Relaxed surfaces of BNO4 (P21/c)

Miller indices refer to the conventional cell with roughly a = 10.3 Å, b = 10.6 Å, c = 8.4 Å, beta = 111.9°. A slab's termination, or an adsorbate's site, needn't be the most stable one. Unless it was free, the lattice is the bulk crystal's, which may come from another functional.

A (100) slab (24 B, 24 N and 96 O atoms), relaxed in r2SCAN+rVV10:
144
Lattice="8.4511 0 0 0 10.5748 0 0 0 30.9954" pbc="T T F"
O 3.214 6.788 6.471
O 7.439 9.074 6.471
O 2.588 2.627 7.4
O 6.813 2.661 7.4
O 5.015 5.998 7.367
N 3.693 6.167 7.388
N 7.918 9.696 7.388
O 0.789 9.864 7.367
O 0.656 6.727 7.528
O 4.882 9.135 7.528
O 4.732 1.573 7.593
O 0.506 3.714 7.593
B 3.361 1.527 7.678
B 7.587 3.761 7.678
B 1.272 2.592 7.796
B 5.497 2.696 7.796
O 2.808 0.325 8.004
O 7.033 4.963 8.004
O 3.058 5.708 8.344
O 7.283 10.154 8.344
B 1.436 0.263 8.374
O 0.754 1.496 8.402
O 4.98 3.791 8.402
B 5.661 5.024 8.374
N 0.857 6.264 8.532
N 5.083 9.599 8.532
O 6.593 7.424 9.211
O 2.368 8.438 9.211
O 0.808 5.875 9.587
O 5.034 9.987 9.587
O 5.465 5.606 9.776
O 1.24 10.256 9.776
N 5.877 6.853 10.029
N 1.652 9.009 10.029
O 3.303 2.063 10.385
O 7.528 3.225 10.385
O 5.482 7.336 11.068
O 1.257 8.526 11.068
N 2.914 1.572 11.424
N 7.14 3.716 11.424
O 3.326 0.324 11.666
O 7.552 4.963 11.666
O 8.038 0.593 11.851
O 3.813 4.694 11.851
O 2.203 2.139 12.25
O 6.429 3.148 12.25
N 7.993 0.971 12.909
N 3.767 4.317 12.909
O 8.041 6.793 13.019
O 3.816 9.069 13.019
O 5.757 0.385 13.075
O 1.532 4.902 13.075
B 7.369 5.562 13.069
B 3.143 10.3 13.069
O 6.004 5.615 13.463
O 1.779 10.248 13.463
B 7.526 7.888 13.632
B 3.3 7.974 13.632
B 5.441 6.826 13.75
O 4.07 6.853 13.84
B 1.215 9.036 13.75
O 8.295 9.009 13.84
O 8.164 1.431 13.919
O 3.939 3.857 13.919
N 5.125 0.883 14.005
N 0.9 4.404 14.005
O 1.975 7.924 13.991
O 6.201 7.939 13.991
O 3.81 0.706 14.064
O 8.036 4.581 14.064
O 5.615 1.566 14.88
O 1.389 3.721 14.88
O 7.838 6.854 16.115
O 3.612 9.009 16.115
O 1.191 5.994 16.932
O 5.416 9.869 16.932
O 3.026 2.636 17.005
O 7.252 2.651 17.005
N 8.327 6.171 16.99
N 4.102 9.691 16.99
O 5.288 6.718 17.077
O 1.063 9.144 17.077
B 8.011 1.538 17.245
O 0.931 1.566 17.156
B 3.786 3.749 17.245
O 5.157 3.722 17.156
B 5.927 2.601 17.364
B 1.701 2.686 17.364
O 7.448 0.327 17.533
O 3.222 4.96 17.533
B 6.084 0.275 17.927
B 1.858 5.013 17.927
O 7.695 5.673 17.92
O 3.47 10.19 17.92
O 5.411 1.506 17.977
O 1.185 3.781 17.977
N 5.46 6.258 18.087
N 1.234 9.604 18.087
O 2.798 7.427 18.745
O 7.023 8.435 18.745
O 5.414 5.88 19.144
O 1.189 9.982 19.144
O 1.675 5.612 19.329
O 5.9 10.251 19.329
N 2.087 6.859 19.572
N 6.313 9.003 19.572
O 7.97 2.049 19.927
O 3.745 3.239 19.927
O 1.699 7.35 20.611
O 5.924 8.512 20.611
N 7.575 1.565 20.966
N 3.35 3.722 20.966
O 7.987 0.319 21.22
O 3.762 4.969 21.22
O 4.193 0.587 21.408
O 8.418 4.7 21.408
O 6.859 2.137 21.785
O 2.633 3.151 21.785
N 4.144 0.976 22.463
N 8.369 4.311 22.463
B 3.566 5.551 22.621
O 4.247 6.784 22.594
O 0.022 9.079 22.594
B 7.791 10.311 22.621
O 1.944 0.421 22.652
O 6.169 4.867 22.652
O 2.194 5.612 22.992
O 6.419 10.25 22.992
B 3.73 7.879 23.2
B 7.955 7.983 23.2
B 1.64 6.814 23.317
B 5.866 9.048 23.317
O 0.27 6.861 23.402
O 4.495 9.001 23.402
O 4.345 1.439 23.467
O 0.12 3.848 23.467
O 8.438 0.711 23.628
N 1.309 0.879 23.607
N 5.534 4.408 23.607
O 4.212 4.576 23.628
O 2.413 7.914 23.595
O 6.639 7.948 23.595
O 1.788 1.501 24.524
O 6.013 3.786 24.524

A (110) slab (24 B, 24 N and 96 O atoms), relaxed in r2SCAN+rVV10:
144
Lattice="8.4511 0 0 -3.8376 14.2362 0 0 0 30.5954" pbc="T T F"
O -1.476 10.062 6.723
O -0.641 3.791 7.583
N -1.352 10.771 7.688
O -1.828 11.88 7.858
O 5.279 4.602 8.388
N -0.12 4.123 8.616
O 1.178 3.949 8.734
O -0.566 10.243 8.683
O 4.092 10.646 8.694
O 2.974 6.256 9.23
N 3.935 11.652 9.198
N 5.537 4.92 9.438
O 1.864 11.452 9.435
O -0.734 4.646 9.572
O 4.24 12.664 9.608
O 3.201 3.634 9.905
N 1.21 12.422 9.905
B -0.707 10.792 10.055
O -0.055 12.257 10.116
O 1.71 13.496 10.143
B 1.842 3.962 10.154
N 2.201 6.416 10.155
O 5.117 2.431 10.444
O -2.063 11.031 10.415
B 3.746 2.526 10.474
O 5.453 5.332 10.487
O 1.847 7.475 10.62
O 1.655 5.326 10.759
O 0.021 9.956 10.923
O 2.966 1.535 11.014
O 7.207 1.544 11.046
O 1.143 3.067 11.001
B 5.878 1.734 11.346
B 1.655 1.842 11.282
B -2.603 10.388 11.484
O 4.48 10.442 11.598
O 0.89 0.868 11.882
B 7.973 0.884 11.971
B -0.498 9.55 12.106
B 3.712 9.475 12.197
O -1.831 9.727 12.401
O 2.393 9.765 12.438
O 5.364 1.311 12.526
O 4.224 8.245 12.457
O 3.726 5.979 12.691
O 3.647 3.831 12.892
O 7.416 0.164 12.989
O 0.025 5.907 12.993
B 1.63 8.771 12.985
O 0.26 8.859 13.022
O -0.246 12.022 13.208
O 1.556 13.213 13.245
B 6.048 0.373 13.317
N 3.298 4.899 13.347
B 3.552 7.366 13.325
N 0.239 13.117 13.404
O 2.187 7.675 13.582
O -0.453 3.001 13.725
O 6.162 6.869 13.757
O -2.814 12.77 13.838
O -0.396 14.107 13.76
N -0.002 6.333 14.031
N -2.648 13.786 14.285
O 2.612 5.044 14.358
O 4.223 7.317 14.715
O 3.963 10.41 14.715
O 1.161 0.54 14.814
O 5.868 0.879 14.758
N -0.874 3.321 14.817
N 5.541 7.149 14.778
O 6.849 4.285 15.038
O 0.135 6.673 15.091
O 1.417 10.996 15.504
O 3.154 13.384 15.557
N 6.263 0.112 15.778
O -0.479 2.555 15.838
O 4.228 2.893 15.781
N 4.462 10.52 15.817
O 6.04 7.259 15.88
O -2.671 10.353 15.88
O -1.06 12.626 16.237
N 4.199 3.883 16.31
N 1.554 11.336 16.564
O 1.947 3.563 16.836
O 4.365 4.899 16.758
O 3.841 10.801 16.838
O 5.842 0.432 16.87
O -0.636 9.994 17.014
N 1.313 4.553 17.192
N -1.747 12.771 17.249
B -0.658 3.06 17.278
B -2 10.303 17.27
O -0.005 4.457 17.351
O 1.797 5.648 17.388
O 6.424 3.269 17.606
O 1.291 8.811 17.573
B -0.078 8.899 17.61
O 1.526 11.763 17.602
O -2.095 13.839 17.704
O -2.174 11.69 17.905
O 0.025 2.122 18.069
O 5.778 9.425 18.139
O -0.842 7.905 18.157
O 3.383 7.942 18.194
B -2.16 8.195 18.398
B 2.049 8.119 18.49
B 5.868 2.55 18.625
O 4.499 2.566 18.713
O 5.523 7.227 18.997
B 4.155 7.281 19.111
B 7.963 1.7 19.25
B 3.734 1.591 19.314
O 6.633 1.89 19.549
O 4.246 0.366 19.595
O 2.423 1.899 19.582
O 1.531 7.714 19.673
O -0.103 12.343 19.836
O -0.295 10.194 19.975
B 1.643 0.908 20.121
O 4.55 12.337 20.109
O 0.273 1.003 20.152
O 3.615 6.639 20.18
N -0.65 11.254 20.441
B -0.29 13.707 20.441
O -0.158 4.174 20.453
O 1.607 5.412 20.48
B 2.259 6.878 20.541
N 0.342 5.247 20.691
O -1.649 14.036 20.69
O 5.762 5.006 20.987
O 2.285 13.024 21.023
O -0.312 6.218 21.161
N 4.465 12.75 21.157
N 6.068 6.018 21.397
O -1.423 11.413 21.365
O 5.911 7.023 21.902
O 2.118 7.427 21.913
O 0.373 13.72 21.862
N 1.671 13.546 21.979
O 4.723 13.068 22.207
O 3.38 5.79 22.738
N 2.903 6.899 22.907
O 2.192 13.879 23.012
O 3.028 7.607 23.872

A (010) slab (24 B, 24 N and 96 O atoms), relaxed in r2SCAN+rVV10:
144
Lattice="8.4511 0 0 -3.8376 9.5312 0 0 0 38.608" pbc="T T F"
O 5.339 5.932 6.844
O -0.532 5.722 7.788
N 4.882 5.579 7.9
O 3.616 5.802 8.135
O 1.745 3.611 8.479
N -0.781 5.138 8.725
O 5.543 4.99 8.789
O 1.73 6.202 9.463
N 2.12 3.472 9.626
B 3.068 5.73 9.59
O -0.622 4.558 9.684
O 3.073 4.3 10.107
B 1.262 7.143 10.331
O -0.086 7.406 10.281
O 1.721 2.633 10.413
O 3.9 6.45 10.464
O 2.083 7.781 11.225
B 3.391 7.366 11.326
O -2.159 7.824 11.323
B -0.853 7.415 11.416
O 6.744 2.998 11.833
O 5.932 5.005 11.907
O 3.253 0.412 12.391
N 6.105 3.893 12.36
B -2.932 7.681 12.443
O 4.152 7.841 12.364
O 0.686 1.321 12.603
O -0.34 6.908 12.565
N 0.907 2.373 12.929
N 3.742 1.325 13.017
O 0.821 3.463 13.205
O 5.026 1.246 13.291
O 3.105 2.321 13.392
O 5.514 3.672 13.553
O -2.398 7.438 13.674
B -1.04 7.013 13.781
B 5.684 2.318 14.215
O 7.049 1.927 14.299
O -0.898 5.624 14.417
O 1.583 7.054 14.415
O 3.889 5.837 14.636
O -0.378 8.018 14.748
N 0.938 7.962 14.936
N 3.845 6.894 15.015
O 4.997 2.405 15.442
B 7.607 1.697 15.52
O 3.993 7.913 15.46
O 0.529 1.621 15.555
O 1.412 8.821 15.649
N -1.366 5.41 15.65
O -1.047 4.359 16.161
O -2.056 6.277 16.186
O 2.622 1.499 16.619
O 6.843 1.491 16.636
B 5.517 1.842 16.563
B 1.295 1.849 16.671
O 2.243 6.276 17.191
O 3.401 4.446 17.266
B 3.383 1.749 17.728
O 4.753 1.671 17.695
O -2.835 8.903 17.737
O 0.781 2.468 17.763
N 2.97 5.466 17.762
O -0.273 7.961 17.915
N -0.447 6.95 18.373
N 5.134 8.042 18.443
O 3.82 8.103 18.629
O -0.411 5.89 18.745
O 2.821 2.037 18.941
B 1.454 2.422 18.993
O 3.352 5.706 19.019
O -2.681 7.125 18.958
O 7.294 2.406 19.65
O 1.262 3.825 19.589
B 3.159 7.109 19.615
O 1.793 7.494 19.667
O 5.025 3.641 19.863
O 0.794 1.428 19.979
N -0.52 1.489 20.165
N 5.06 2.581 20.235
O 4.887 1.57 20.693
N 1.643 4.065 20.846
O 3.833 7.063 20.845
O 7.448 0.628 20.871
B 1.23 7.782 20.88
O -0.139 7.86 20.913
O 1.213 5.085 21.342
O 2.37 3.255 21.417
B 3.319 7.683 21.937
B -0.904 7.689 22.045
O -2.23 8.041 21.972
O 1.991 8.032 21.989
O 6.669 3.254 22.422
O 5.66 5.172 22.447
O 3.202 0.71 22.959
N 5.979 4.121 22.958
O 0.62 1.618 23.148
B -2.994 7.834 23.088
O 4.085 7.91 23.053
O -0.383 7.127 23.166
N 0.768 2.637 23.593
N 3.676 1.569 23.672
O 4.991 1.513 23.86
O 0.724 3.694 23.972
O 3.03 2.477 24.193
O 5.512 3.907 24.191
O -2.435 7.604 24.309
B -1.071 7.213 24.393
B 5.654 2.518 24.827
O 7.012 2.093 24.934
O -0.901 5.86 25.055
O 1.508 7.21 25.216
O -0.412 8.285 25.317
O 3.792 6.068 25.403
N 0.872 8.206 25.591
N 3.706 7.158 25.679
O 4.954 2.623 26.043
O 3.928 8.21 26.005
O 0.461 1.69 26.243
B 7.546 1.85 26.165
N -1.492 5.638 26.248
O 1.36 9.119 26.217
O -1.318 4.527 26.701
O -2.131 6.533 26.775
B 5.467 2.116 27.192
O 6.772 1.708 27.285
B 1.223 2.166 27.282
O 2.531 1.75 27.383
O 0.714 3.081 28.144
O 2.893 6.898 28.195
O 4.699 2.125 28.327
B 3.352 2.389 28.277
O 1.54 5.231 28.501
O 5.235 4.973 28.924
B 1.546 3.802 29.018
N 2.494 6.06 28.982
O 2.883 3.329 29.145
O -0.93 4.541 29.819
N 5.394 4.394 29.883
O 2.869 5.92 30.129
O 0.998 3.729 30.473
N -0.268 3.952 30.708
O 5.145 3.809 30.82
O -0.725 3.6 31.764
